Relaxed structures: P6422 TaSi2(0001) on Fm-3m TaN(100)

6 cells of TaSi2(0001) on 12 of TaN(100), with [11-20] along [011]; the film is strained by +2.4% and −4.4% in the plane and +0.6% along its normal. The learned potential PET-MAD placed the film on the substrate, for up to three pairs of terminations. DFT then relaxed up to 6 Å on each side of the interface, with the rest of the substrate held and the rest of the film rigid, and the same atoms of each slab alone.

The interface (72 N, 72 Si and 108 Ta atoms), relaxed in r2SCAN+rVV10:
252
Lattice="-9.3095 0 0 -3.1032 -12.4126 0 0 0 38.4" pbc="T T F"
N -9.587 -9.41 6.786
N -6.484 -9.41 6.786
N -3.381 -9.41 6.786
N -9.587 -6.307 6.786
N -6.484 -6.307 6.786
N -3.381 -6.307 6.786
N -9.587 -3.204 6.786
N -6.484 -3.204 6.786
N -3.381 -3.204 6.786
N -6.484 -0.101 6.786
N -3.381 -0.101 6.786
N -0.277 -0.101 6.786
Ta -11.14 -10.965 7.147
Ta -8.037 -10.965 7.147
Ta -4.934 -10.965 7.147
Ta -11.14 -7.862 7.147
Ta -8.037 -7.862 7.147
Ta -4.934 -7.862 7.147
Ta -8.037 -4.759 7.147
Ta -4.934 -4.759 7.147
Ta -1.831 -4.759 7.147
Ta -8.037 -1.655 7.147
Ta -4.934 -1.655 7.147
Ta -1.831 -1.655 7.147
Ta -9.547 -9.388 9.073
Ta -6.444 -9.388 9.073
Ta -3.341 -9.388 9.073
Ta -9.547 -6.285 9.073
Ta -6.444 -6.285 9.073
Ta -3.341 -6.285 9.073
Ta -9.547 -3.182 9.073
Ta -6.444 -3.182 9.073
Ta -3.341 -3.182 9.073
Ta -6.444 -0.079 9.073
Ta -3.341 -0.079 9.073
Ta -0.238 -0.079 9.073
N -11.098 -10.936 9.324
N -7.995 -10.936 9.324
N -4.892 -10.936 9.324
N -11.098 -7.833 9.324
N -7.995 -7.833 9.324
N -4.892 -7.833 9.324
N -7.995 -4.73 9.324
N -4.892 -4.73 9.324
N -1.789 -4.73 9.324
N -7.995 -1.627 9.324
N -4.892 -1.627 9.324
N -1.789 -1.627 9.324
N -9.61 -9.402 11.328
N -6.507 -9.402 11.328
N -3.404 -9.402 11.328
N -9.61 -6.299 11.328
N -6.507 -6.299 11.328
N -3.404 -6.299 11.328
N -9.61 -3.196 11.328
N -6.507 -3.196 11.328
N -3.404 -3.196 11.328
N -6.507 -0.093 11.328
N -3.404 -0.093 11.328
N -0.301 -0.093 11.328
Ta -11.154 -10.951 11.539
Ta -8.05 -10.951 11.539
Ta -4.947 -10.951 11.539
Ta -11.154 -7.848 11.539
Ta -8.05 -7.848 11.539
Ta -4.947 -7.848 11.539
Ta -8.05 -4.744 11.539
Ta -4.947 -4.744 11.539
Ta -1.844 -4.744 11.539
Ta -8.05 -1.641 11.539
Ta -4.947 -1.641 11.539
Ta -1.844 -1.641 11.539
Ta -3.392 -12.288 13.539
Ta -9.593 -9.227 13.494
Ta -6.696 -3.211 13.506
N -10.922 -10.968 13.621
N -5.149 -10.946 13.605
N -7.98 -10.733 13.625
Ta -3.33 -9.489 13.65
Ta -6.446 -9.191 13.621
N -4.717 -7.795 13.599
Ta -9.57 -6.428 13.556
Ta -6.428 -6.328 13.611
Ta -3.338 -6.119 13.589
N -1.592 -4.724 13.6
N -4.954 -1.892 13.596
N -1.828 -1.569 13.567
N -8.006 -1.383 13.616
Ta -6.255 -0.075 13.596
Ta -3.551 -0.119 13.559
Ta -3.334 -3.329 13.682
Ta -9.446 -3.115 13.669
N -8.089 -4.883 13.803
N -5.045 -4.675 13.839
N -11.25 -7.805 13.854
N -8.009 -7.794 13.906
Ta -8.011 -11.006 15.727
Ta -11.242 -10.864 15.718
Ta -4.855 -10.901 15.708
N -9.577 -9.471 15.715
Ta -5.005 -7.795 15.725
Ta -1.916 -4.728 15.724
N -6.447 -3.07 15.719
Ta -8.093 -1.739 15.713
Ta -1.863 -1.629 15.694
Ta -4.852 -1.537 15.679
N -0.265 -0.088 15.741
N -6.519 -0.067 15.766
N -3.321 -0.015 15.784
N -6.536 -9.349 15.9
N -3.414 -6.27 15.937
N -9.624 -6.244 15.895
N -9.638 -3.238 15.949
N -3.393 -9.278 15.979
N -6.532 -6.299 15.953
N -3.454 -3.192 15.96
Ta -11.052 -7.894 16.114
Ta -7.968 -4.674 16.066
Ta -5.078 -4.659 16.085
Ta -8.198 -7.856 16.155
N -4.936 -11.073 17.786
N -11.151 -10.986 17.778
N -8.041 -10.964 17.818
N -8.11 -1.577 17.82
N -4.986 -1.563 17.763
N -1.881 -1.46 17.779
N -4.906 -7.907 17.857
N -1.929 -4.622 17.86
Ta -9.571 -9.341 18.008
Ta -6.597 -3.217 17.981
Ta -6.533 -0.104 18.1
N -8.17 -4.767 18.23
Ta -3.386 -2.978 18.25
Ta -3.438 -9.564 18.255
Ta -6.391 -9.494 18.257
N -11.196 -7.88 18.283
N -7.939 -7.773 18.284
N -4.951 -4.642 18.267
Ta -9.734 -3.029 18.255
Ta -3.403 -6.256 18.355
Ta -0.3 -0.081 18.503
Ta -3.447 -0.041 18.509
Ta -6.303 -6.416 18.589
Ta -9.81 -6.106 18.579
Ta -2.289 -8.269 20.482
Ta -4.527 -4.249 20.479
Si -11.96 -11.036 20.579
Si -7.174 -10.99 20.593
Si -9.359 -9.777 20.641
Si -4.801 -9.578 20.583
Si -4.622 -7.026 20.636
Si -2.192 -5.486 20.636
Si -2.013 -2.938 20.578
Si -6.755 -2.709 20.618
Si -8.948 -1.522 20.593
Si -4.145 -1.491 20.579
Ta -7.076 -8.278 20.688
Ta -9.045 -4.234 20.693
Ta -6.488 -0.038 20.786
Si -9.281 -6.95 20.868
Si -6.846 -5.562 20.871
Ta -1.851 -0.05 20.922
Ta -10.651 -10.391 22.819
Ta -5.96 -10.386 22.837
Si -3.574 -9.054 22.812
Ta -3.406 -6.257 22.836
Si -3.235 -3.459 22.811
Ta -5.469 -2.121 22.815
Ta -0.848 -2.129 22.835
Si -8.359 -11.707 22.873
Si -3.691 -11.661 22.902
Si -8.248 -9.102 22.864
Si -10.519 -7.618 22.873
Si -5.796 -7.548 22.867
Ta -8.061 -6.256 22.948
Si -10.326 -4.965 22.866
Si -5.602 -4.894 22.87
Si -7.866 -3.405 22.859
Si -7.76 -0.804 22.863
Si -3.117 -0.85 22.901
Si -9.482 -11.033 25.066
Si -4.824 -11.028 25.083
Si -7.145 -9.748 25.08
Si -2.498 -9.75 25.077
Ta -9.345 -8.318 25.076
Ta -4.679 -8.32 25.087
Si -6.867 -6.902 25.107
Si -2.244 -6.89 25.089
Si -9.253 -5.611 25.106
Si -4.567 -5.622 25.088
Ta -6.776 -4.196 25.074
Ta -2.132 -4.192 25.088
Si -8.974 -2.766 25.078
Si -4.312 -2.763 25.076
Si -6.637 -1.48 25.062
Si -1.984 -1.485 25.082
Ta -4.181 -0.05 25.095
Ta -8.834 -0.05 25.095
Si -11.91 -11.066 27.266
Si -7.255 -11.066 27.266
Si -9.384 -9.721 27.265
Si -4.729 -9.721 27.265
Ta -7.026 -8.326 27.272
Ta -2.371 -8.326 27.272
Si -9.324 -6.928 27.266
Si -4.67 -6.928 27.266
Si -6.798 -5.583 27.265
Si -2.143 -5.583 27.265
Ta -9.095 -4.189 27.272
Ta -4.44 -4.189 27.272
Si -6.738 -2.791 27.266
Si -2.083 -2.791 27.266
Si -8.867 -1.446 27.265
Si -4.212 -1.446 27.265
Ta -6.509 -0.051 27.272
Ta -1.854 -0.051 27.272
Si -8.375 -11.706 29.449
Si -3.721 -11.706 29.449
Ta -10.646 -10.396 29.398
Ta -5.991 -10.396 29.398
Si -8.259 -9.085 29.45
Si -3.604 -9.085 29.45
Si -10.444 -7.569 29.449
Si -5.789 -7.569 29.449
Ta -8.06 -6.259 29.398
Ta -3.405 -6.259 29.398
Si -10.328 -4.948 29.45
Si -5.673 -4.948 29.45
Si -7.858 -3.431 29.449
Si -3.203 -3.431 29.449
Ta -5.474 -2.121 29.398
Ta -0.819 -2.121 29.398
Si -7.742 -0.81 29.45
Si -3.087 -0.81 29.45
Ta -9.347 -8.324 31.6
Ta -4.692 -8.324 31.6
Ta -6.761 -4.186 31.6
Ta -2.106 -4.186 31.6
Ta -8.829 -0.049 31.6
Ta -4.175 -0.049 31.6
Si -9.558 -11.078 31.66
Si -4.904 -11.078 31.66
Si -11.724 -9.694 31.667
Si -7.07 -9.694 31.667
Si -6.972 -6.941 31.66
Si -2.318 -6.941 31.66
Si -9.138 -5.556 31.667
Si -4.484 -5.556 31.667
Si -9.041 -2.803 31.66
Si -4.386 -2.803 31.66
Si -6.553 -1.418 31.667
Si -1.898 -1.418 31.667

The slab of Fm-3m TaN(100) alone (72 N and 72 Ta atoms), relaxed in r2SCAN+rVV10:
144
Lattice="-9.3095 0 0 -3.1032 -12.4126 0 0 0 25.6" pbc="T T F"
N -9.587 -9.41 7.027
N -6.484 -9.41 7.027
N -3.381 -9.41 7.027
N -9.587 -6.307 7.027
N -6.484 -6.307 7.027
N -3.381 -6.307 7.027
N -9.587 -3.204 7.027
N -6.484 -3.204 7.027
N -3.381 -3.204 7.027
N -6.484 -0.101 7.027
N -3.381 -0.101 7.027
N -0.277 -0.101 7.027
Ta -11.14 -10.965 7.388
Ta -8.037 -10.965 7.388
Ta -4.934 -10.965 7.388
Ta -11.14 -7.862 7.388
Ta -8.037 -7.862 7.388
Ta -4.934 -7.862 7.388
Ta -8.037 -4.759 7.388
Ta -4.934 -4.759 7.388
Ta -1.831 -4.759 7.388
Ta -8.037 -1.655 7.388
Ta -4.934 -1.655 7.388
Ta -1.831 -1.655 7.388
Ta -9.547 -9.388 9.314
Ta -6.444 -9.388 9.314
Ta -3.341 -9.388 9.314
Ta -9.547 -6.285 9.314
Ta -6.444 -6.285 9.314
Ta -3.341 -6.285 9.314
Ta -9.547 -3.182 9.314
Ta -6.444 -3.182 9.314
Ta -3.341 -3.182 9.314
Ta -6.444 -0.079 9.314
Ta -3.341 -0.079 9.314
Ta -0.238 -0.079 9.314
N -11.098 -10.936 9.565
N -7.995 -10.936 9.565
N -4.892 -10.936 9.565
N -11.098 -7.833 9.565
N -7.995 -7.833 9.565
N -4.892 -7.833 9.565
N -7.995 -4.73 9.565
N -4.892 -4.73 9.565
N -1.789 -4.73 9.565
N -7.995 -1.627 9.565
N -4.892 -1.627 9.565
N -1.789 -1.627 9.565
N -9.61 -9.402 11.569
N -6.507 -9.402 11.569
N -3.404 -9.402 11.569
N -9.61 -6.299 11.569
N -6.507 -6.299 11.569
N -3.404 -6.299 11.569
N -9.61 -3.196 11.569
N -6.507 -3.196 11.569
N -3.404 -3.196 11.569
N -6.507 -0.093 11.569
N -3.404 -0.093 11.569
N -0.301 -0.093 11.569
Ta -11.154 -10.951 11.78
Ta -8.05 -10.951 11.78
Ta -4.947 -10.951 11.78
Ta -11.154 -7.848 11.78
Ta -8.05 -7.848 11.78
Ta -4.947 -7.848 11.78
Ta -8.05 -4.744 11.78
Ta -4.947 -4.744 11.78
Ta -1.844 -4.744 11.78
Ta -8.05 -1.641 11.78
Ta -4.947 -1.641 11.78
Ta -1.844 -1.641 11.78
Ta -12.368 -12.36 13.741
Ta -9.263 -12.362 13.741
Ta -6.155 -12.369 13.74
Ta -9.258 -9.265 13.741
Ta -6.163 -9.258 13.741
Ta -3.054 -9.263 13.741
Ta -9.265 -6.155 13.741
Ta -6.156 -6.163 13.74
Ta -3.053 -6.16 13.74
Ta -9.258 -3.06 13.74
Ta -6.159 -3.054 13.74
Ta -3.059 -3.051 13.741
N -4.621 -10.81 14.05
N -10.823 -7.713 14.05
N -7.723 -7.708 14.048
N -7.717 -4.613 14.05
N -4.618 -4.607 14.048
N -1.517 -4.605 14.047
N -7.723 -1.501 14.048
N -4.62 -1.502 14.048
N -1.511 -1.508 14.049
N -10.823 -10.814 14.052
N -7.719 -10.817 14.051
N -4.615 -7.715 14.051
N -9.359 -12.411 16.026
N -3.155 -12.408 16.024
N -9.354 -9.31 16.026
N -6.258 -9.302 16.026
N -3.149 -9.309 16.026
N -9.361 -6.199 16.023
N -6.25 -6.208 16.023
N -3.151 -6.204 16.023
N -9.353 -3.109 16.021
N -6.256 -3.1 16.021
N -3.155 -3.098 16.022
N -3.146 -0.005 16.025
Ta -10.904 -7.756 16.25
Ta -7.808 -7.753 16.25
Ta -7.801 -4.656 16.25
Ta -4.701 -4.653 16.249
Ta -1.602 -4.65 16.248
Ta -7.807 -1.551 16.25
Ta -1.593 -1.556 16.249
Ta -4.705 -1.548 16.249
Ta -10.906 -10.859 16.253
Ta -7.799 -10.863 16.251
Ta -4.705 -10.858 16.252
Ta -4.698 -7.756 16.252
Ta -12.367 -12.372 18.174
Ta -9.264 -12.374 18.176
Ta -6.161 -12.373 18.174
Ta -9.266 -9.274 18.175
Ta -6.162 -9.275 18.176
Ta -3.058 -9.276 18.176
Ta -9.266 -6.173 18.174
Ta -6.163 -6.171 18.174
Ta -3.06 -6.171 18.173
Ta -9.266 -3.065 18.172
Ta -6.161 -3.067 18.172
Ta -3.06 -3.067 18.173
N -10.821 -10.824 18.577
N -7.72 -10.824 18.573
N -4.615 -10.826 18.576
N -10.825 -7.723 18.571
N -7.719 -7.725 18.571
N -4.616 -7.723 18.572
N -7.72 -4.618 18.569
N -4.618 -4.62 18.57
N -1.512 -4.621 18.567
N -7.719 -1.516 18.569
N -4.615 -1.515 18.569
N -1.513 -1.514 18.567

The strained slab of P6422 TaSi2(0001) alone (72 Si and 36 Ta atoms), relaxed in r2SCAN+rVV10:
108
Lattice="-9.3095 0 0 -3.1032 -12.4126 0 0 0 24" pbc="T T F"
Si -11.87 -11.102 6.419
Si -7.216 -11.102 6.419
Si -9.323 -9.663 6.419
Si -4.668 -9.663 6.419
Si -9.284 -6.965 6.419
Si -4.63 -6.965 6.419
Si -6.737 -5.525 6.419
Si -2.082 -5.525 6.419
Si -6.699 -2.827 6.419
Si -2.044 -2.827 6.419
Si -8.806 -1.388 6.419
Si -4.151 -1.388 6.419
Ta -6.976 -8.314 6.652
Ta -2.321 -8.314 6.652
Ta -9.045 -4.177 6.652
Ta -4.39 -4.177 6.652
Ta -6.459 -0.039 6.652
Ta -1.804 -0.039 6.652
Si -8.32 -11.674 8.693
Si -3.665 -11.674 8.693
Ta -10.597 -10.382 8.67
Ta -5.942 -10.382 8.67
Si -8.219 -9.09 8.693
Si -3.564 -9.09 8.693
Si -10.389 -7.536 8.693
Si -5.734 -7.536 8.693
Ta -8.011 -6.244 8.67
Ta -3.356 -6.244 8.67
Si -10.287 -4.953 8.693
Si -5.633 -4.953 8.693
Si -7.803 -3.399 8.693
Si -3.148 -3.399 8.693
Ta -5.425 -2.107 8.67
Ta -0.77 -2.107 8.67
Si -7.701 -0.815 8.693
Si -3.047 -0.815 8.693
Si -9.437 -11.034 10.907
Si -4.782 -11.034 10.907
Si -7.103 -9.731 10.906
Si -2.448 -9.731 10.906
Ta -9.304 -8.313 10.925
Ta -4.649 -8.313 10.925
Si -6.851 -6.896 10.907
Si -2.196 -6.896 10.907
Si -9.171 -5.593 10.906
Si -4.517 -5.593 10.906
Ta -6.718 -4.176 10.925
Ta -2.063 -4.176 10.925
Si -8.919 -2.759 10.907
Si -4.265 -2.759 10.907
Si -6.585 -1.456 10.906
Si -1.931 -1.456 10.906
Ta -8.787 -0.038 10.925
Ta -4.132 -0.038 10.925
Si -11.861 -11.054 13.097
Si -7.206 -11.054 13.097
Si -9.335 -9.709 13.096
Si -4.68 -9.709 13.096
Ta -6.977 -8.314 13.104
Ta -2.322 -8.314 13.104
Si -9.275 -6.916 13.097
Si -4.62 -6.916 13.097
Si -6.749 -5.571 13.096
Si -2.094 -5.571 13.096
Ta -9.046 -4.176 13.104
Ta -4.391 -4.176 13.104
Si -6.689 -2.779 13.097
Si -2.034 -2.779 13.097
Si -8.817 -1.434 13.096
Si -4.163 -1.434 13.096
Ta -6.46 -0.039 13.104
Ta -1.805 -0.039 13.104
Ta -10.597 -10.384 15.23
Ta -5.942 -10.384 15.23
Ta -8.011 -6.247 15.23
Ta -3.356 -6.247 15.23
Ta -5.425 -2.109 15.23
Ta -0.77 -2.109 15.23
Si -8.326 -11.694 15.28
Si -3.671 -11.694 15.28
Si -8.21 -9.073 15.281
Si -3.555 -9.073 15.281
Si -10.395 -7.557 15.28
Si -5.74 -7.557 15.28
Si -10.279 -4.936 15.281
Si -5.624 -4.936 15.281
Si -7.809 -3.419 15.28
Si -3.154 -3.419 15.28
Si -7.693 -0.798 15.281
Si -3.038 -0.798 15.281
Ta -9.298 -8.312 17.432
Ta -4.643 -8.312 17.432
Ta -6.712 -4.174 17.432
Ta -2.057 -4.174 17.432
Ta -8.78 -0.037 17.432
Ta -4.126 -0.037 17.432
Si -9.509 -11.066 17.491
Si -4.855 -11.066 17.491
Si -11.675 -9.681 17.498
Si -7.021 -9.681 17.498
Si -6.923 -6.928 17.491
Si -2.269 -6.928 17.491
Si -9.089 -5.544 17.498
Si -4.435 -5.544 17.498
Si -8.992 -2.791 17.491
Si -4.337 -2.791 17.491
Si -6.503 -1.406 17.498
Si -1.849 -1.406 17.498
